Relaxed structures: Fm-3m NaF(100) on P-3m1 Hf2N2S(0001)

8 cells of NaF(100) on 7 of Hf2N2S(0001), with [01-1] along [1-100]; the film is strained by −2.8% and −3.8% in the plane and +1.3% along its normal. The learned potential PET-MAD placed the film on the substrate, for up to three pairs of terminations. DFT then relaxed up to 6 Å on each side of the interface, with the rest of the substrate held and the rest of the film rigid, and the same atoms of each slab alone.

The interface (64 F, 56 Hf, 56 N, 64 Na and 28 S atoms), relaxed in r2SCAN+rVV10:
268
Lattice="0 6.1848 0 -12.4978 -3.0924 0 0 0 56" pbc="T T F"
N -8.928 -1.029 6.597
N -5.357 -1.029 6.597
N -10.713 2.063 6.597
N -7.142 2.063 6.597
N -3.571 2.063 6.597
N -0.001 2.063 6.597
N -1.786 5.155 6.597
Hf -10.713 -2.061 7.13
Hf -8.928 1.032 7.13
Hf -5.357 1.032 7.13
Hf -1.786 1.032 7.13
Hf -7.142 4.124 7.13
Hf -3.571 4.124 7.13
Hf -0.001 4.124 7.13
S -12.496 -3.09 9.025
S -10.711 0.003 9.025
S -7.14 0.003 9.025
S -3.57 0.003 9.025
S -8.926 3.095 9.025
S -5.355 3.095 9.025
S -1.784 3.095 9.025
Hf -8.928 -1.031 10.91
Hf -5.357 -1.031 10.91
Hf -10.714 2.062 10.91
Hf -7.143 2.062 10.91
Hf -3.572 2.062 10.91
Hf -0.001 2.062 10.91
Hf -1.787 5.154 10.91
N -10.712 -2.062 11.36
N -8.927 1.031 11.36
N -5.356 1.031 11.36
N -1.785 1.031 11.36
N -7.142 4.123 11.36
N -3.571 4.123 11.36
N 0 4.123 11.36
N -8.927 -1.031 13.079
N -5.356 -1.031 13.079
N -10.712 2.062 13.079
N -7.142 2.062 13.079
N -3.571 2.062 13.079
N 0 2.062 13.079
N -1.785 5.154 13.079
Hf -10.712 -2.062 13.524
Hf -8.927 1.031 13.524
Hf -5.356 1.031 13.524
Hf -1.785 1.031 13.524
Hf -7.142 4.123 13.524
Hf -3.571 4.123 13.524
Hf 0 4.123 13.524
S -10.712 0 15.416
S -7.142 0 15.416
S -3.571 0 15.416
S 0 0 15.416
S -8.927 3.092 15.416
S -5.356 3.092 15.416
S -1.785 3.092 15.416
Hf -8.927 -1.031 17.308
Hf -5.356 -1.031 17.308
Hf -10.712 2.062 17.308
Hf -7.142 2.062 17.308
Hf -3.571 2.062 17.308
Hf 0 2.062 17.308
Hf -1.785 5.154 17.308
N -10.712 -2.062 17.753
N -8.927 1.031 17.753
N -5.356 1.031 17.753
N -1.785 1.031 17.753
N -7.142 4.123 17.753
N -3.571 4.123 17.753
N 0 4.123 17.753
N -8.927 -1.031 19.473
N -5.356 -1.031 19.473
N -10.712 2.062 19.473
N -7.142 2.062 19.473
N -3.571 2.062 19.473
N 0 2.062 19.473
N -1.785 5.154 19.473
Hf -10.712 -2.062 19.918
Hf -8.927 1.031 19.918
Hf -5.356 1.031 19.918
Hf -1.785 1.031 19.918
Hf -7.142 4.123 19.918
Hf -3.571 4.123 19.918
Hf 0 4.123 19.918
S -10.712 0 21.81
S -7.142 0 21.81
S -3.571 0 21.81
S 0 0 21.81
S -8.927 3.092 21.81
S -5.356 3.092 21.81
S -1.785 3.092 21.81
Hf -8.927 -1.031 23.702
Hf -5.356 -1.031 23.702
Hf -10.712 2.062 23.702
Hf -7.142 2.062 23.702
Hf -3.571 2.062 23.702
Hf 0 2.062 23.702
Hf -1.785 5.154 23.702
N -10.712 -2.062 24.147
N -8.927 1.031 24.147
N -5.356 1.031 24.147
N -1.785 1.031 24.147
N -7.142 4.123 24.147
N -3.571 4.123 24.147
N 0 4.123 24.147
N -8.925 -1.036 25.868
N -5.354 -1.032 25.866
N -10.713 2.066 25.863
N -7.142 2.065 25.861
N -3.573 2.06 25.866
N -0.002 2.057 25.868
N -1.785 5.157 25.862
Hf -10.712 -2.062 26.314
Hf -8.926 1.033 26.305
Hf -5.358 1.031 26.307
Hf -1.786 1.031 26.312
Hf -7.141 4.123 26.312
Hf -3.569 4.123 26.307
Hf -0.001 4.126 26.305
S -10.713 0.009 28.162
S -7.125 0.018 28.188
S -3.556 -0.009 28.215
S -8.919 3.049 28.239
S -5.372 3.084 28.215
S -1.803 3.11 28.188
S -0.009 6.141 28.239
Hf -8.928 -1.012 29.94
Hf -0.001 2.081 29.94
Hf -5.349 -1.009 30.011
Hf -3.581 2.083 30.011
Hf -10.714 2.072 30.253
Hf -7.161 2.083 30.308
Hf -1.769 5.176 30.308
N -10.713 -1.99 30.597
N -12.475 0.962 30.604
N -8.954 0.962 30.604
N -5.343 1.014 30.643
N -1.8 1.113 30.612
N -3.587 4.107 30.643
N -7.128 4.206 30.612
F -10.716 2.21 32.528
F -7.438 2.206 32.498
F -1.496 5.299 32.499
Na -12.282 -2.321 32.997
Na -12.315 0.679 33.036
Na -9.12 0.679 33.036
Na -9.155 3.865 32.996
Na -5.949 0.671 33.131
Na -2.924 0.756 33.12
Na -6.014 3.849 33.119
Na -2.987 3.764 33.13
F -10.718 -0.8 33.352
F -7.59 -0.816 33.374
F -4.443 -0.828 33.355
F -4.494 2.265 33.355
F -1.348 2.277 33.375
F -12.279 -2.44 35.437
F -9.158 3.745 35.437
Na -10.719 -0.839 35.505
Na -7.609 -0.838 35.541
F -12.281 0.757 35.482
F -9.156 0.757 35.482
Na -1.331 2.254 35.542
Na -4.488 -0.839 35.55
F -6.05 0.724 35.57
F -2.883 0.691 35.558
Na -10.719 2.249 35.569
Na -7.574 2.25 35.604
Na -4.452 2.254 35.55
F -6.057 3.783 35.558
F -2.889 3.817 35.57
Na -1.365 5.343 35.604
F -10.719 -0.843 37.822
Na -12.281 0.706 37.85
Na -12.282 -2.386 37.854
F -7.609 -0.841 37.857
F -4.471 -0.84 37.877
Na -9.158 0.706 37.852
Na -6.031 0.705 37.862
Na -2.912 0.708 37.858
F -10.719 2.255 37.854
F -7.605 2.254 37.879
F -4.47 2.253 37.877
F -1.331 2.252 37.856
Na -9.157 3.799 37.852
Na -6.029 3.801 37.859
Na -2.91 3.797 37.862
F -1.335 5.347 37.879
F -12.281 -2.385 40.177
Na -10.719 -0.839 40.177
Na -7.595 -0.839 40.177
Na -4.47 -0.839 40.177
F -12.281 0.707 40.177
F -9.157 0.707 40.177
F -6.032 0.707 40.177
F -2.908 0.707 40.177
Na -10.719 2.253 40.177
Na -7.595 2.253 40.177
Na -4.47 2.253 40.177
Na -1.346 2.253 40.177
F -9.157 3.799 40.177
F -6.032 3.799 40.177
F -2.908 3.799 40.177
Na -1.346 5.345 40.177
Na -12.281 -2.385 42.479
F -10.719 -0.839 42.479
F -7.595 -0.839 42.479
F -4.47 -0.839 42.479
Na -12.281 0.707 42.479
Na -9.157 0.707 42.479
Na -6.032 0.707 42.479
Na -2.908 0.707 42.479
F -10.719 2.253 42.479
F -7.595 2.253 42.479
F -4.47 2.253 42.479
F -1.346 2.253 42.479
Na -9.157 3.799 42.479
Na -6.032 3.799 42.479
Na -2.908 3.799 42.479
F -1.346 5.345 42.479
F -12.281 -2.385 44.782
Na -10.719 -0.839 44.782
Na -7.595 -0.839 44.782
Na -4.47 -0.839 44.782
F -12.281 0.707 44.782
F -9.157 0.707 44.782
F -6.032 0.707 44.782
F -2.908 0.707 44.782
Na -10.719 2.253 44.782
Na -7.595 2.253 44.782
Na -4.47 2.253 44.782
Na -1.346 2.253 44.782
F -9.157 3.799 44.782
F -6.032 3.799 44.782
F -2.908 3.799 44.782
Na -1.346 5.345 44.782
Na -12.275 -2.382 47.102
F -10.711 -0.835 47.093
F -7.587 -0.835 47.093
F -4.463 -0.835 47.093
Na -12.275 0.71 47.102
Na -9.151 0.71 47.102
Na -6.027 0.71 47.102
Na -2.902 0.71 47.102
F -10.711 2.257 47.093
F -7.587 2.257 47.093
F -4.463 2.257 47.093
F -1.338 2.257 47.093
Na -9.151 3.803 47.102
Na -6.027 3.803 47.102
Na -2.902 3.803 47.102
F -1.338 5.35 47.093
F -12.279 -2.387 49.442
Na -10.718 -0.842 49.398
Na -7.594 -0.842 49.398
Na -4.469 -0.842 49.398
F -12.279 0.705 49.442
F -9.155 0.705 49.442
F -6.03 0.705 49.442
F -2.906 0.705 49.442
Na -10.718 2.251 49.398
Na -7.594 2.251 49.398
Na -4.469 2.251 49.398
Na -1.345 2.251 49.398
F -9.155 3.797 49.442
F -6.03 3.797 49.442
F -2.906 3.798 49.442
Na -1.345 5.343 49.398

The strained slab of Fm-3m NaF(100) alone (64 F and 64 Na atoms), relaxed in r2SCAN+rVV10:
128
Lattice="0 6.1848 0 -12.4978 -3.0924 0 0 0 30.24" pbc="T T F"
Na -12.28 -2.39 7.036
F -10.718 -0.844 7.018
F -7.593 -0.843 7.019
F -4.469 -0.844 7.017
Na -12.28 0.702 7.036
Na -9.156 0.702 7.035
Na -6.031 0.703 7.034
Na -2.907 0.703 7.032
F -10.718 2.249 7.019
F -7.594 2.249 7.016
F -4.469 2.249 7.017
F -1.344 2.249 7.019
Na -9.156 3.795 7.033
Na -6.032 3.795 7.034
Na -2.907 3.795 7.034
F -1.345 5.341 7.018
F -12.281 -2.389 9.347
Na -10.72 -0.843 9.341
Na -7.594 -0.843 9.346
Na -4.471 -0.843 9.34
F -12.281 0.704 9.346
F -9.157 0.704 9.347
F -6.032 0.704 9.346
F -2.908 0.704 9.346
Na -10.719 2.249 9.342
Na -7.595 2.25 9.34
Na -4.47 2.25 9.342
Na -1.346 2.249 9.342
F -9.156 3.796 9.346
F -6.032 3.796 9.346
F -2.908 3.796 9.347
Na -1.346 5.342 9.342
Na -12.283 -2.386 11.664
F -10.72 -0.841 11.662
F -7.595 -0.84 11.662
F -4.471 -0.841 11.663
Na -12.282 0.706 11.662
Na -9.159 0.706 11.663
Na -6.034 0.707 11.663
Na -2.909 0.705 11.662
F -10.72 2.252 11.663
F -7.596 2.252 11.662
F -4.471 2.251 11.663
F -1.347 2.252 11.662
Na -9.158 3.798 11.662
Na -6.034 3.797 11.663
Na -2.909 3.798 11.664
F -1.346 5.344 11.663
F -12.283 -2.386 13.979
Na -10.721 -0.84 13.979
Na -7.596 -0.84 13.979
Na -4.472 -0.84 13.979
F -12.283 0.707 13.979
F -9.158 0.707 13.979
F -6.034 0.707 13.979
F -2.909 0.706 13.979
Na -10.721 2.253 13.979
Na -7.596 2.253 13.979
Na -4.472 2.253 13.979
Na -1.347 2.253 13.979
F -9.158 3.799 13.979
F -6.034 3.799 13.979
F -2.909 3.799 13.979
Na -1.347 5.345 13.979
Na -12.283 -2.386 16.281
F -10.721 -0.84 16.281
F -7.596 -0.84 16.281
F -4.472 -0.84 16.281
Na -12.283 0.707 16.281
Na -9.158 0.707 16.281
Na -6.034 0.707 16.281
Na -2.909 0.706 16.281
F -10.721 2.253 16.281
F -7.596 2.253 16.281
F -4.472 2.253 16.281
F -1.347 2.253 16.281
Na -9.158 3.799 16.281
Na -6.034 3.799 16.281
Na -2.909 3.799 16.281
F -1.347 5.345 16.281
F -12.283 -2.386 18.584
Na -10.721 -0.84 18.584
Na -7.596 -0.84 18.584
Na -4.472 -0.84 18.584
F -12.283 0.707 18.584
F -9.158 0.707 18.584
F -6.034 0.707 18.584
F -2.909 0.706 18.584
Na -10.721 2.253 18.584
Na -7.596 2.253 18.584
Na -4.472 2.253 18.584
Na -1.347 2.253 18.584
F -9.158 3.799 18.584
F -6.034 3.799 18.584
F -2.909 3.799 18.584
Na -1.347 5.345 18.584
Na -12.277 -2.383 20.903
F -10.713 -0.836 20.895
F -7.588 -0.836 20.895
F -4.464 -0.836 20.895
Na -12.277 0.71 20.903
Na -9.152 0.71 20.903
Na -6.028 0.71 20.903
Na -2.904 0.71 20.903
F -10.713 2.257 20.895
F -7.588 2.257 20.895
F -4.464 2.257 20.895
F -1.339 2.257 20.895
Na -9.152 3.802 20.903
Na -6.028 3.802 20.903
Na -2.904 3.802 20.903
F -1.339 5.349 20.895
F -12.281 -2.388 23.244
Na -10.72 -0.842 23.2
Na -7.595 -0.842 23.2
Na -4.471 -0.842 23.2
F -12.281 0.705 23.244
F -9.156 0.705 23.244
F -6.032 0.705 23.244
F -2.907 0.705 23.244
Na -10.72 2.25 23.2
Na -7.595 2.25 23.2
Na -4.471 2.25 23.2
Na -1.346 2.25 23.2
F -9.156 3.797 23.244
F -6.032 3.797 23.244
F -2.907 3.797 23.244
Na -1.346 5.343 23.2
